Relaxed point defects in MgCd2S3 (Cmc21)

Each is one defect in a periodic cell, named by the atoms that it adds and removes. Nearby atoms may have rearranged, and its site needn't be the most stable one. Unless it was free, the lattice is the bulk crystal's, which may come from another functional.

One S vacancy (Cd16Mg8S23, charge +2), relaxed in r2SCAN:
47
Lattice="0 -7.1238 6.6736 0 -7.1238 -6.6736 12.3362 0 0" pbc="T T T"
S 12.278 -6.054 -4.278
S 6.182 -9.587 -4.214
S 4.206 -5.942 -4.154
S 1.991 -9.469 -4.05
S 10.332 -9.465 -4.103
S 8.152 -5.908 -4.121
Cd 2.037 -4.777 -4.072
Mg 6.176 -4.714 -3.383
Cd 10.265 -4.728 -3.407
Cd 4.177 -8.346 -3.335
Cd 8.202 -8.315 -3.327
Mg 12.301 -8.3 -3.324
S 6.227 -11.793 -0.911
S 12.323 -8.256 -0.89
S 6.156 -4.623 -0.933
S 12.287 -1.118 -0.889
S 10.288 -11.906 -0.808
S 4.18 -8.387 -0.789
S 8.15 -8.294 -0.784
S 10.371 -4.72 -0.846
S 4.204 -1.233 -0.794
S 8.147 -1.234 -0.819
S 2.001 -11.922 -0.71
Mg 12.25 -13.064 -0.065
Cd 4.238 -13.036 -0.065
Cd 8.224 -5.856 -0.074
Cd 8.204 -13.097 0.016
Cd 2.023 -9.454 0.008
Mg 6.211 -9.55 -0.014
Cd 10.236 -9.521 -0.026
Mg 6.194 -2.382 0.042
Cd 10.24 -2.339 0.053
Cd 4.653 -6.188 0.208
Mg 11.841 -6.226 0.216
Cd 2.038 -1.784 0.217
S 6.175 -9.571 2.422
S 10.344 -9.442 2.519
S 12.332 -6.011 2.52
S 8.152 -5.909 2.476
S 1.997 -9.433 2.571
S 4.17 -5.902 2.614
Cd 4.17 -8.36 3.333
Cd 8.205 -8.311 3.309
Mg 12.314 -8.317 3.35
Mg 6.209 -4.726 3.34
Cd 10.232 -4.748 3.339
Cd 2.031 -4.77 3.391

One S vacancy (Cd16Mg8S23, charge -2), relaxed in r2SCAN:
47
Lattice="0 -7.1238 6.6736 0 -7.1238 -6.6736 12.3362 0 0" pbc="T T T"
S 6.185 -9.585 -4.286
S 4.358 -5.961 -4.315
S 10.401 -9.428 -4.072
S 0.147 -5.934 -4.126
S 8.238 -5.885 -4.147
S 2.021 -9.402 -4.023
Cd 8.203 -8.329 -3.375
Mg 6.213 -4.724 -3.373
Cd 4.165 -8.293 -3.318
Cd 10.387 -4.761 -3.332
Mg 0.072 -8.212 -3.247
Cd 2.33 -4.893 -2.901
S 6.148 -11.802 -1.003
S 6.146 -4.661 -0.931
S 3.979 -1.404 -0.851
S 12.306 -1.037 -0.851
S 2.033 -11.899 -0.799
S 8.175 -8.357 -0.802
S 4.205 -8.309 -0.758
S 0.083 -8.031 -0.784
S 10.284 -4.774 -0.769
S 8.129 -1.198 -0.767
S 10.393 -11.834 -0.717
Cd 3.669 -5.669 -0.61
Cd 4.141 -13.237 -0.145
Mg 6.062 -2.371 -0.083
Cd 8.197 -12.991 -0.045
Cd 2.086 -9.482 0.035
Mg 6.156 -9.535 -0.032
Cd 10.386 -9.366 0.009
Cd 8.134 -5.918 -0.015
Cd 10.322 -2.332 0.006
Mg 0.07 -13.051 0.08
Mg 0.098 -5.644 0.101
Cd 1.48 -3.159 0.113
S 4.101 -5.9 2.28
S 6.17 -9.559 2.42
S 12.334 -6.053 2.53
S 1.98 -9.62 2.603
S 10.352 -9.442 2.573
S 8.173 -5.884 2.558
Mg 6.073 -4.768 3.201
Cd 4.056 -8.27 3.285
Cd 8.196 -8.317 3.343
Cd 2.077 -4.727 3.307
Mg 0.051 -8.334 3.405
Cd 10.332 -4.746 3.386

One S vacancy (Cd16Mg8S23, charge +1, atomic moments summing to 0.3 μB), relaxed in r2SCAN:
47
Lattice="0 -7.1238 6.6736 0 -7.1238 -6.6736 12.3362 0 0" pbc="T T T"
S 6.173 -9.571 -4.231
S 12.3 -6.039 -4.221
S 1.992 -9.502 -4.108
S 10.338 -9.462 -4.111
S 4.218 -5.939 -4.136
S 8.155 -5.893 -4.129
Cd 2.061 -4.764 -3.861
Cd 10.27 -4.733 -3.359
Cd 4.137 -8.36 -3.33
Cd 8.2 -8.31 -3.342
Mg 12.334 -8.318 -3.339
Mg 6.18 -4.704 -3.35
S 6.165 -11.758 -0.906
S 0.011 -8.213 -0.891
S 6.153 -4.645 -0.904
S 0.067 -1.196 -0.857
S 10.356 -11.921 -0.783
S 8.165 -8.33 -0.792
S 4.151 -8.238 -0.778
S 10.358 -4.751 -0.798
S 4.174 -1.265 -0.799
S 8.169 -1.199 -0.797
S 1.997 -11.913 -0.689
Cd 4.189 -13.085 -0.046
Mg 12.316 -13.14 -0.015
Cd 8.193 -13.024 -0.008
Mg 6.151 -9.474 -0.024
Cd 10.286 -9.5 -0.016
Cd 2.056 -9.445 -0.015
Cd 8.193 -5.908 -0.026
Cd 4.099 -5.805 0.019
Cd 2.103 -2.488 0.017
Mg 6.194 -2.379 0.003
Cd 10.289 -2.33 0.02
Mg 12.13 -6.058 0.128
S 6.175 -9.569 2.418
S 10.343 -9.449 2.538
S 0.006 -6.018 2.511
S 8.15 -5.896 2.526
S 1.998 -9.426 2.558
S 4.15 -5.887 2.562
Cd 4.172 -8.322 3.322
Cd 8.2 -8.31 3.324
Cd 10.262 -4.752 3.346
Mg 6.17 -4.719 3.326
Mg 12.317 -8.314 3.376
Cd 2.04 -4.769 3.425

One S vacancy (Cd16Mg8S23, charge -1, atomic moments summing to 0.5 μB), relaxed in r2SCAN:
47
Lattice="0 -7.1238 6.6736 0 -7.1238 -6.6736 12.3362 0 0" pbc="T T T"
S 6.168 -9.57 -4.269
S 4.264 -5.936 -4.202
S 1.997 -9.474 -4.144
S 10.376 -9.434 -4.089
S 0.159 -5.949 -4.105
S 8.212 -5.873 -4.146
Cd 8.196 -8.311 -3.367
Cd 10.378 -4.766 -3.35
Mg 6.194 -4.716 -3.364
Mg 0.063 -8.256 -3.3
Cd 4.112 -8.333 -3.341
Cd 2.276 -4.832 -2.864
S 6.11 -11.786 -0.969
S 6.123 -4.664 -0.916
S 2.016 -11.908 -0.782
S 8.167 -8.351 -0.798
S 4.137 -8.249 -0.778
S 0.073 -8.102 -0.829
S 10.336 -4.761 -0.774
S 4.006 -1.371 -0.823
S 8.134 -1.188 -0.788
S 0.049 -1.135 -0.843
S 10.408 -11.893 -0.733
Cd 3.689 -5.628 -0.424
Cd 4.118 -13.184 -0.054
Cd 1.86 -2.999 -0.08
Mg 6.098 -2.374 -0.062
Cd 8.184 -12.978 -0.048
Mg 6.116 -9.486 -0.043
Cd 10.36 -9.425 -0.008
Cd 8.156 -5.91 -0.02
Cd 10.305 -2.314 0
Mg 0.079 -13.11 0.095
Cd 2.074 -9.497 0.057
Mg 0.065 -5.775 0.057
S 4.109 -5.891 2.297
S 6.149 -9.553 2.412
S 0.017 -6.034 2.485
S 1.986 -9.599 2.625
S 10.353 -9.446 2.559
S 8.164 -5.875 2.552
Mg 6.085 -4.75 3.23
Cd 4.073 -8.269 3.287
Cd 8.192 -8.316 3.315
Cd 2.08 -4.749 3.347
Mg 0.037 -8.321 3.386
Cd 10.324 -4.748 3.368

One interstitial S atom (Cd16Mg8S25, charge -2), loosely relaxed in r2SCAN:
49
Lattice="0 -7.1238 6.6736 0 -7.1238 -6.6736 12.3362 0 0" pbc="T T T"
S 2.037 -9.662 -4.195
S 10.295 -9.668 -4.188
S 6.167 -9.434 -4.124
S 12.329 -6.575 -4.128
S 4.126 -5.854 -4.057
S 8.208 -5.851 -4.058
Cd 1.833 -4.725 -3.489
Cd 10.503 -4.726 -3.489
Cd 4.001 -8.297 -3.326
Cd 8.332 -8.293 -3.329
Mg 6.166 -4.697 -3.33
Mg 12.333 -8.723 -3.246
S 2.056 -11.953 -0.879
S 10.281 -11.955 -0.874
S 0 -8.28 -0.871
S 1.964 -4.75 -0.873
S 10.369 -4.749 -0.871
S 6.168 -4.638 -0.882
S 6.167 -11.734 -0.845
S 4.116 -8.35 -0.772
S 8.222 -8.351 -0.776
S 4.232 -1.182 -0.636
S 8.111 -1.186 -0.633
Mg 12.334 -5.982 -0.104
Cd 4.087 -5.91 -0.076
Cd 8.248 -5.912 -0.075
Cd 1.967 -2.302 -0.101
Cd 10.377 -2.305 -0.091
Mg 6.169 -9.428 -0.005
Cd 4.134 -12.993 0.07
Cd 8.199 -12.995 0.07
Mg 6.169 -2.405 0.123
Mg 0.002 -12.928 0.199
Cd 1.988 -9.553 0.228
Cd 10.351 -9.556 0.224
S 0.009 -10.774 1.612
S 12.335 -6.168 2.345
S 6.17 -9.567 2.433
S 4.296 -5.786 2.481
S 8.039 -5.799 2.484
S 2.369 -9.213 2.783
S 9.978 -9.219 2.776
Mg 0.005 -8.564 3.153
Cd 2.032 -4.966 3.277
Cd 10.3 -4.971 3.282
Mg 6.17 -4.567 3.386
Cd 4.394 -8.095 3.503
Cd 7.953 -8.109 3.508
S 0 -8.124 5.678

One interstitial S atom (Cd16Mg8S25, charge -1, atomic moments summing to 0.7 μB), loosely relaxed in r2SCAN:
49
Lattice="0 -7.1238 6.6736 0 -7.1238 -6.6736 12.3362 0 0" pbc="T T T"
S 2.018 -9.62 -4.178
S 10.303 -9.63 -4.171
S 6.166 -9.501 -4.16
S 12.315 -6.441 -4.135
S 4.137 -5.888 -4.08
S 8.194 -5.886 -4.074
Cd 1.892 -4.785 -3.412
Cd 10.437 -4.762 -3.408
Mg 12.324 -8.629 -3.277
Cd 4.045 -8.324 -3.348
Cd 8.286 -8.319 -3.34
Mg 6.165 -4.742 -3.323
S 6.174 -11.758 -0.869
S 0.002 -8.239 -0.894
S 6.17 -4.645 -0.881
S 2.052 -11.915 -0.838
S 10.307 -11.909 -0.813
S 4.155 -8.328 -0.795
S 8.193 -8.332 -0.787
S 1.97 -4.749 -0.83
S 10.365 -4.745 -0.823
S 4.208 -1.196 -0.679
S 8.124 -1.19 -0.674
Mg 12.334 -5.963 -0.058
Cd 1.96 -2.303 -0.076
Cd 10.37 -2.3 -0.068
Cd 4.147 -13.008 0.047
Mg 6.172 -9.463 -0.025
Cd 4.104 -5.9 -0.048
Cd 8.236 -5.904 -0.04
Cd 8.202 -13.004 0.054
Cd 2.035 -9.486 0.107
Cd 10.319 -9.484 0.131
Mg 6.168 -2.402 0.087
Mg 0.016 -12.897 0.176
S 0.046 -10.574 1.689
S 6.161 -9.616 2.415
S 12.331 -6.157 2.386
S 8.087 -5.852 2.522
S 4.248 -5.847 2.513
S 2.342 -9.327 2.713
S 9.986 -9.337 2.717
Mg 12.328 -8.516 3.204
Cd 2.017 -4.917 3.304
Cd 10.313 -4.92 3.323
Mg 6.168 -4.635 3.364
Cd 4.39 -8.176 3.473
Cd 7.95 -8.188 3.474
S 12.333 -8.115 5.697

S in place of one Mg atom (Cd16Mg7S25, charge +2), loosely relaxed in r2SCAN:
48
Lattice="0 -7.1238 6.6736 0 -7.1238 -6.6736 12.3362 0 0" pbc="T T T"
S 12.195 -5.941 -4.512
S 6.149 -9.58 -4.239
S 2.002 -9.44 -4.156
S 4.171 -5.928 -4.167
S 8.123 -5.954 -4.084
S 10.3 -9.524 -4.043
Mg 12.322 -8.376 -3.429
Cd 2.224 -4.62 -3.361
Cd 8.146 -8.376 -3.284
Cd 4.141 -8.331 -3.323
Mg 6.133 -4.742 -3.315
Cd 10.101 -4.653 -3.295
S 0.027 -8.164 -0.999
S 6.208 -11.793 -0.899
S 1.977 -4.767 -0.857
S 6.183 -4.685 -0.881
S 2.056 -11.754 -0.788
S 4.22 -8.306 -0.788
S 10.332 -4.854 -0.796
S 8.145 -1.272 -0.8
S 4.162 -1.204 -0.813
S 12.21 -1.226 -0.801
S 8.185 -8.412 -0.745
S 10.515 -12.048 -0.58
Cd 4.143 -13.039 -0.044
Mg 6.16 -9.536 0.033
Cd 2.067 -9.345 -0.011
Cd 8.174 -5.974 0.021
Mg 0.025 -5.935 0
Cd 4.129 -5.89 -0.005
Cd 2.074 -2.364 -0.014
Mg 6.127 -2.413 -0.006
Cd 8.03 -13.196 0.088
S 12.217 -13.06 0.063
Cd 10.388 -9.29 0.058
Cd 10.166 -2.489 0.089
S 6.14 -9.602 2.464
S 1.957 -9.398 2.538
S 0.06 -6.03 2.455
S 4.179 -5.877 2.543
S 10.344 -9.427 2.566
S 8.184 -5.905 2.591
Cd 4.137 -8.287 3.312
Cd 8.148 -8.331 3.32
Cd 10.353 -4.844 3.258
Cd 2.074 -4.721 3.328
Mg 6.173 -4.719 3.326
Mg 12.322 -8.272 3.395

S in place of one Mg atom (Cd16Mg7S25, charge -2), loosely relaxed in r2SCAN:
48
Lattice="0 -7.1238 6.6736 0 -7.1238 -6.6736 12.3362 0 0" pbc="T T T"
S 11.686 -5.644 -5.098
S 2.042 -9.564 -4.17
S 6.164 -9.559 -4.242
S 10.371 -9.479 -4.216
S 4.233 -5.919 -4.219
S 8.012 -5.936 -4.18
Cd 10.086 -4.602 -3.491
Cd 4.092 -8.312 -3.37
Cd 8.262 -8.331 -3.396
Mg 6.133 -4.715 -3.366
S 0.371 -6.18 -3.322
Mg 0.058 -8.536 -3.245
Cd 2.319 -4.63 -3.218
S 1.912 -12.045 -0.857
S 10.302 -11.932 -0.912
S 6.165 -11.776 -0.921
S 6.155 -4.659 -0.924
S 10.292 -4.73 -0.923
S 0.008 -8.406 -0.802
S 4.153 -8.365 -0.813
S 8.148 -8.326 -0.841
S 4.193 -1.232 -0.792
S 8.139 -1.223 -0.796
S 2.114 -4.736 -0.669
Mg 0.004 -5.983 -0.363
Cd 4.063 -13.002 -0.134
Cd 8.25 -13.016 -0.063
Cd 2.056 -9.716 -0.059
Mg 6.166 -9.505 -0.058
Cd 8.229 -5.903 -0.073
Cd 1.941 -2.26 -0.062
Cd 10.41 -2.273 -0.131
Cd 10.245 -9.617 -0.032
Cd 4.18 -5.973 0.037
Mg 6.166 -2.393 -0.008
S 12.332 -6.025 2.198
S 6.159 -9.568 2.401
S 2.016 -9.454 2.5
S 10.233 -9.276 2.502
S 8.129 -5.831 2.472
S 4.219 -5.927 2.567
Cd 4.128 -8.336 3.34
Mg 12.324 -8.253 3.259
Cd 8.123 -8.21 3.339
Cd 1.986 -4.866 3.322
Cd 10.361 -4.802 3.272
Mg 6.166 -4.692 3.324
S 0.023 -8.176 5.652

S in place of one Mg atom (Cd16Mg7S25, charge -4), loosely relaxed in r2SCAN:
48
Lattice="0 -7.1238 6.6736 0 -7.1238 -6.6736 12.3362 0 0" pbc="T T T"
S 1.372 -6.84 -5.304
S 6.209 -9.559 -4.214
S 8.173 -5.832 -4.212
S 2.078 -9.78 -4.115
S 10.458 -9.35 -4.079
S 4.369 -5.877 -4.014
Mg 0.248 -8.094 -3.519
Cd 1.86 -4.976 -3.543
Cd 4.022 -8.322 -3.446
Cd 8.279 -8.233 -3.392
Mg 6.267 -4.678 -3.326
Cd 9.948 -4.373 -3.071
S 11.858 -5.835 -2.933
S 12.228 -1.414 -1.319
S 2.031 -11.865 -1.086
S 10.396 -11.98 -0.879
S 5.988 -11.802 -0.853
S 0.106 -8.329 -0.916
S 4.245 -8.28 -0.864
S 6.174 -4.612 -0.889
S 4.226 -1.262 -0.868
S 8.155 -8.327 -0.831
S 2.049 -4.623 -0.844
S 8.096 -1.094 -0.759
Mg 12.237 -5.846 -0.489
S 10.019 -4.556 -0.473
Cd 10.373 -9.587 -0.25
Cd 8.183 -12.82 -0.152
Cd 2.141 -9.599 -0.185
Mg 6.161 -9.53 -0.073
Cd 4.044 -5.854 -0.121
Mg 6.174 -2.358 0.018
Cd 1.897 -2.063 0.049
Cd 8.071 -5.968 0.12
Cd 10.322 -2.085 0.056
Cd 3.657 -13.22 0.191
S 12.283 -6.075 2.104
S 10.167 -9.345 2.329
S 2.012 -9.586 2.381
S 6.223 -9.557 2.393
S 4.294 -6.057 2.428
S 8.126 -5.794 2.654
Mg 12.304 -8.358 3.013
Cd 2.046 -5.062 3.156
Cd 4.077 -8.453 3.285
Cd 10.445 -4.729 3.277
Cd 8.164 -8.206 3.374
Mg 6.075 -4.701 3.404

S in place of one Mg atom (Cd16Mg7S25, charge +3, atomic moments summing to 0.7 μB), loosely relaxed in r2SCAN:
48
Lattice="0 -7.1238 6.6736 0 -7.1238 -6.6736 12.3362 0 0" pbc="T T T"
S 6.165 -9.569 -4.24
S 2.005 -9.465 -4.09
S 10.319 -9.471 -4.07
S 4.167 -5.909 -4.119
S 8.143 -5.912 -4.096
S 12.327 -6.011 -4.005
Mg 12.332 -8.375 -3.333
Cd 4.163 -8.326 -3.33
Cd 8.16 -8.334 -3.307
Cd 2.098 -4.748 -3.309
Mg 6.152 -4.727 -3.304
Cd 10.222 -4.738 -3.32
S 1.713 -12.079 -0.85
S 6.106 -11.777 -0.904
S 12.334 -8.218 -0.906
S 6.162 -4.706 -0.873
S 10.68 -12.1 -0.811
S 4.152 -8.389 -0.783
S 8.169 -8.386 -0.762
S 1.995 -4.732 -0.777
S 10.33 -4.72 -0.78
S 4.196 -1.212 -0.822
S 8.138 -1.22 -0.824
S 0.014 -13.06 -0.179
Mg 12.328 -5.906 -0.095
Mg 6.155 -9.521 0.039
Cd 4.136 -5.949 -0.011
Cd 8.192 -5.935 0.005
Mg 6.163 -2.436 -0.004
Cd 7.917 -13.183 0.111
Cd 4.182 -13.125 0.057
Cd 2.014 -9.29 0.115
Cd 10.318 -9.259 0.133
Cd 2.201 -2.382 0.083
Cd 10.137 -2.371 0.104
S 0.002 -6.03 2.342
S 6.163 -9.602 2.457
S 4.182 -5.914 2.549
S 1.98 -9.466 2.605
S 10.344 -9.452 2.619
S 8.158 -5.896 2.57
Cd 2.034 -4.794 3.102
Cd 10.321 -4.8 3.135
Mg 0.001 -8.243 3.239
Cd 4.16 -8.328 3.302
Cd 8.157 -8.315 3.297
Mg 6.16 -4.708 3.313
S 0.013 -7.929 5.818

S in place of one Mg atom (Cd16Mg7S25, charge -1, atomic moments summing to 0.7 μB), relaxed in r2SCAN:
48
Lattice="0 -7.1238 6.6736 0 -7.1238 -6.6736 12.3362 0 0" pbc="T T T"
S 11.259 -6.207 -4.846
S 0.917 -6.339 -4.656
S 6.177 -9.564 -4.251
S 4.221 -5.911 -4.16
S 8.053 -5.903 -4.163
S 2.045 -9.602 -4.143
S 10.339 -9.541 -4.134
Mg 0.045 -8.397 -3.438
Cd 4.113 -8.335 -3.377
Cd 8.234 -8.318 -3.375
Mg 6.137 -4.703 -3.345
Cd 2.196 -4.587 -3.295
Cd 10.071 -4.559 -3.295
S 0 -8.205 -1.001
S 6.146 -11.773 -0.922
S 6.161 -4.642 -0.902
S 0.005 -1.083 -0.94
S 1.901 -11.949 -0.765
S 10.384 -11.924 -0.756
S 4.176 -8.327 -0.819
S 8.153 -8.32 -0.817
S 1.996 -4.766 -0.8
S 10.331 -4.76 -0.808
S 4.171 -1.21 -0.795
S 8.163 -1.208 -0.794
Cd 4.05 -12.99 -0.069
Cd 8.225 -12.989 -0.073
Cd 2.029 -9.558 -0.13
Cd 10.309 -9.521 -0.105
Mg 12.332 -5.96 -0.058
Mg 6.163 -9.504 -0.038
Cd 4.125 -5.918 -0.021
Cd 8.199 -5.908 -0.014
Mg 6.165 -2.361 -0.019
Cd 1.96 -2.293 -0.034
Cd 10.381 -2.281 -0.038
S 6.162 -9.56 2.419
S 0.002 -6.037 2.372
S 1.992 -9.394 2.457
S 10.314 -9.358 2.474
S 4.194 -5.901 2.523
S 8.158 -5.864 2.534
Cd 4.127 -8.303 3.33
Cd 8.177 -8.27 3.332
Mg 6.162 -4.706 3.315
Mg 12.333 -8.279 3.358
Cd 2.022 -4.86 3.423
Cd 10.348 -4.82 3.402

S in place of one Mg atom (Cd16Mg7S25, charge -3, atomic moments summing to 0.7 μB), relaxed in r2SCAN:
48
Lattice="0 -7.1238 6.6736 0 -7.1238 -6.6736 12.3362 0 0" pbc="T T T"
S 1.037 -6.582 -5.101
S 2.054 -9.679 -4.181
S 6.209 -9.559 -4.237
S 8.126 -5.865 -4.235
S 10.43 -9.394 -4.123
S 4.34 -5.909 -4.118
Mg 0.166 -8.18 -3.452
Cd 1.977 -4.88 -3.464
Cd 4.059 -8.333 -3.45
Cd 8.285 -8.262 -3.393
Mg 6.223 -4.696 -3.36
Cd 9.913 -4.414 -3.186
S 11.857 -5.842 -2.976
S 1.956 -11.985 -1.009
S 10.4 -11.97 -0.861
S 6.05 -11.786 -0.896
S 0.094 -8.37 -0.916
S 4.19 -8.342 -0.869
S 6.152 -4.629 -0.92
S 8.146 -8.313 -0.832
S 2.069 -4.715 -0.844
S 4.174 -1.237 -0.813
S 8.109 -1.147 -0.786
S 10.096 -4.594 -0.583
Mg 12.26 -5.922 -0.457
Cd 8.219 -12.895 -0.161
Cd 10.333 -9.585 -0.203
Cd 2.097 -9.683 -0.142
Mg 6.158 -9.511 -0.071
Cd 4.096 -5.927 -0.082
Cd 3.898 -13.071 0.042
Mg 6.159 -2.368 -0.003
Cd 1.901 -2.243 -0.046
Cd 10.37 -2.137 -0.003
Cd 8.104 -5.932 0.078
S 12.31 -6.055 2.128
S 6.194 -9.556 2.395
S 2.016 -9.538 2.43
S 10.221 -9.32 2.377
S 4.265 -6.009 2.463
S 8.146 -5.805 2.609
Mg 12.33 -8.312 3.125
Cd 2.033 -4.961 3.2
Cd 4.09 -8.402 3.318
Cd 8.16 -8.214 3.347
Cd 10.446 -4.747 3.299
Mg 6.114 -4.699 3.352
S 12.305 -8.288 5.5

Mg in place of one S atom (Cd16Mg9S23, charge +2), relaxed in r2SCAN:
48
Lattice="0 -7.1238 6.6736 0 -7.1238 -6.6736 12.3362 0 0" pbc="T T T"
Cd 1.863 -4.91 -4.358
S 12.141 -6.18 -4.255
S 6.096 -9.486 -4.19
S 8.27 -6.017 -4.169
S 10.315 -9.567 -4.069
S 1.991 -9.483 -4.077
S 4.189 -5.819 -4.007
Mg 6.401 -4.83 -3.409
Cd 8.207 -8.407 -3.276
Mg 12.3 -8.412 -3.278
Cd 10.275 -4.738 -3.287
Cd 4.068 -8.305 -3.18
Mg 3.964 -3.558 -2.295
S 5.982 -4.603 -0.98
S 4.133 -1.339 -0.857
S 10.349 -11.98 -0.806
S 6.113 -11.742 -0.843
S 12.325 -8.295 -0.812
S 0.152 -1.385 -0.784
S 8.188 -1.236 -0.787
S 8.1 -8.378 -0.724
S 10.258 -4.824 -0.734
S 4.088 -8.057 -0.636
S 1.962 -11.95 -0.528
Cd 8.182 -13.049 -0.054
Mg 12.235 -13.318 -0.047
Cd 4.199 -13.14 0
Cd 10.242 -9.58 0.014
Cd 8.054 -5.944 -0.018
Cd 3.546 -5.498 -0.042
Mg 6.208 -2.354 0.042
Cd 2.093 -9.408 0.067
Mg 6.038 -9.433 0.053
Cd 2.089 -2.972 0.051
Cd 10.304 -2.38 0.059
Mg 11.995 -6.166 0.227
S 6.037 -9.623 2.537
S 8.029 -5.931 2.534
S 4.07 -5.645 2.518
S 10.342 -9.474 2.573
S 0.016 -6.118 2.604
S 2.162 -9.555 2.748
Cd 8.174 -8.349 3.342
Cd 4.24 -7.937 3.254
Cd 10.205 -4.864 3.329
Mg 6.133 -4.627 3.369
Mg 0.032 -8.435 3.468
Cd 1.937 -4.699 3.539

Mg in place of one S atom (Cd16Mg9S23, charge +4), relaxed in r2SCAN:
48
Lattice="0 -7.1238 6.6736 0 -7.1238 -6.6736 12.3362 0 0" pbc="T T T"
Cd 1.849 -4.937 -4.388
S 12.128 -6.174 -4.303
S 6.128 -9.525 -4.175
S 8.336 -6.071 -4.164
S 10.336 -9.58 -4.056
S 4.185 -5.815 -4.002
S 1.99 -9.386 -3.935
Mg 6.46 -4.882 -3.521
Cd 8.234 -8.441 -3.263
Cd 10.291 -4.702 -3.333
Mg 12.235 -8.352 -3.21
Cd 4.169 -8.296 -3.201
Mg 4.151 -3.516 -2.575
S 5.943 -4.577 -1.067
S 10.229 -11.908 -0.855
S 4.087 -1.388 -0.858
S 12.223 -1.211 -0.876
S 6.165 -11.874 -0.813
S 12.306 -8.31 -0.774
S 10.264 -4.783 -0.788
S 8.109 -1.304 -0.81
S 4.13 -8.421 -0.665
S 8.039 -8.371 -0.727
S 1.933 -11.991 -0.592
Mg 12.099 -13.163 -0.091
Cd 8.167 -5.959 -0.053
Cd 8.226 -13.169 -0.025
Cd 4.177 -13.11 -0.016
Cd 10.178 -9.554 -0.001
Mg 6.126 -9.624 0.091
Cd 1.99 -9.49 0.127
Mg 6.169 -2.378 0.094
Cd 10.187 -2.396 0.117
Cd 4.59 -6.195 0.218
Mg 11.815 -6.239 0.258
Cd 1.909 -1.809 0.332
S 10.316 -9.455 2.538
S 8.002 -5.953 2.475
S 6 -9.62 2.58
S 12.326 -6.096 2.572
S 4.079 -5.578 2.559
S 2.153 -9.58 2.801
Cd 8.183 -8.339 3.346
Cd 4.153 -7.886 3.27
Cd 10.163 -4.873 3.302
Mg 12.334 -8.409 3.384
Mg 6.194 -4.636 3.426
Cd 1.848 -4.672 3.473

Mg in place of one S atom (Cd16Mg9S23, charge -2), relaxed in r2SCAN:
48
Lattice="0 -7.1238 6.6736 0 -7.1238 -6.6736 12.3362 0 0" pbc="T T T"
S 4.232 -5.968 -4.305
S 6.22 -9.618 -4.25
S 0.078 -5.916 -4.215
S 1.992 -9.446 -4.117
S 10.366 -9.399 -4.146
S 8.204 -5.886 -4.092
Cd 4.134 -8.315 -3.403
Mg 0.052 -8.213 -3.37
Mg 6.13 -4.779 -3.38
Cd 8.205 -8.321 -3.338
Cd 10.359 -4.743 -3.304
Cd 2.123 -4.593 -3.142
S 6.228 -11.889 -0.862
S 4.276 -8.541 -0.881
S 0.008 -8.05 -0.935
S 6.031 -4.641 -0.927
Mg 3.521 -4.145 -0.896
S 2.01 -11.97 -0.817
S 10.351 -11.76 -0.775
S 8.127 -8.341 -0.783
S 10.299 -4.847 -0.762
S 8.144 -1.188 -0.804
S 4.006 -1.564 -0.708
Cd 2.024 -9.51 -0.225
Cd 4.133 -13.255 -0.139
Cd 10.276 -2.4 -0.052
Cd 8.299 -13.031 0.03
Mg 12.32 -12.978 0.024
Mg 6.194 -9.623 0.013
Cd 10.348 -9.321 -0.027
Cd 8.081 -5.897 -0.041
Mg 0.32 -5.687 -0.024
Cd 1.071 -2.972 -0.029
Mg 6.193 -2.382 -0.02
Cd 3.109 -6.526 0.428
S 1.934 -9.3 2.311
S 12.309 -5.944 2.419
S 6.176 -9.607 2.452
S 10.333 -9.444 2.529
S 8.193 -5.881 2.529
S 4.248 -6.018 2.856
Cd 8.195 -8.308 3.307
Mg 12.324 -8.211 3.27
Cd 2.072 -4.744 3.289
Cd 10.326 -4.705 3.329
Cd 4.065 -8.485 3.432
Mg 6.212 -4.749 3.376
S 12.105 -8.011 5.676

Mg in place of one S atom (Cd16Mg9S23, charge +3, atomic moments summing to 0.4 μB), relaxed in r2SCAN:
48
Lattice="0 -7.1238 6.6736 0 -7.1238 -6.6736 12.3362 0 0" pbc="T T T"
S 12.133 -6.173 -4.261
Cd 1.858 -4.924 -4.315
S 6.109 -9.504 -4.185
S 8.299 -6.052 -4.173
S 10.32 -9.584 -4.056
S 1.99 -9.446 -3.996
S 4.191 -5.826 -4.005
Mg 6.423 -4.87 -3.474
Cd 8.218 -8.427 -3.264
Cd 10.271 -4.728 -3.299
Mg 12.262 -8.385 -3.249
Cd 4.122 -8.302 -3.179
Mg 4.071 -3.52 -2.398
S 6.029 -4.586 -1.02
S 4.168 -1.33 -0.892
S 10.307 -11.965 -0.824
S 6.145 -11.791 -0.834
S 12.314 -8.317 -0.799
S 10.253 -4.818 -0.754
S 0.027 -1.307 -0.826
S 8.173 -1.266 -0.801
S 8.083 -8.388 -0.721
S 4.111 -8.207 -0.633
S 1.948 -11.971 -0.548
Mg 12.186 -13.252 -0.048
Cd 4.191 -13.1 -0.005
Cd 8.203 -13.106 -0.046
Cd 10.215 -9.59 0.007
Cd 8.096 -5.966 -0.025
Cd 3.951 -5.734 -0.01
Cd 2.045 -9.453 0.091
Mg 6.081 -9.513 0.077
Mg 6.221 -2.358 0.069
Cd 10.252 -2.407 0.097
Mg 11.891 -6.225 0.244
Cd 2.072 -2.358 0.175
S 8.009 -5.955 2.516
S 4.056 -5.592 2.528
S 5.996 -9.637 2.569
S 10.317 -9.476 2.556
S 12.328 -6.114 2.589
S 2.146 -9.559 2.772
Cd 4.18 -7.913 3.172
Cd 8.164 -8.358 3.341
Cd 10.172 -4.881 3.323
Mg 12.335 -8.426 3.425
Mg 6.157 -4.634 3.389
Cd 1.876 -4.702 3.524
